Relaxed surfaces of RuHfC6N6 (Fm-3m)

Miller indices refer to the conventional cell with roughly a = 10.6 Å. A slab's termination, or an adsorbate's site, needn't be the most stable one. Unless it was free, the lattice is the bulk crystal's, which may come from another functional.

A (100) slab (12 C, 2 Hf, 12 N and 2 Ru atoms), relaxed in r2SCAN:
28
Lattice="7.5286 0 0 0 7.5286 0 0 0 26.6639" pbc="T T F"
N 0 0 7.408
C 0 0 8.567
Ru 0 0 10.626
C 1.431 1.431 10.561
C 6.097 1.431 10.561
N 2.262 2.262 10.556
N 5.267 2.262 10.556
N 2.262 5.267 10.556
N 5.267 5.267 10.556
C 1.431 6.097 10.561
C 6.097 6.097 10.561
Hf 3.764 3.764 10.901
C 0 0 12.566
N 3.764 3.764 12.91
N 0 0 13.754
C 3.764 3.764 14.098
Hf 0 0 15.763
Ru 3.764 3.764 16.038
N 1.503 1.503 16.108
N 6.026 1.503 16.108
C 2.333 2.333 16.103
C 5.196 2.333 16.103
C 2.333 5.196 16.103
C 5.196 5.196 16.103
N 1.503 6.026 16.108
N 6.026 6.026 16.108
C 3.764 3.764 18.097
N 3.764 3.764 19.256
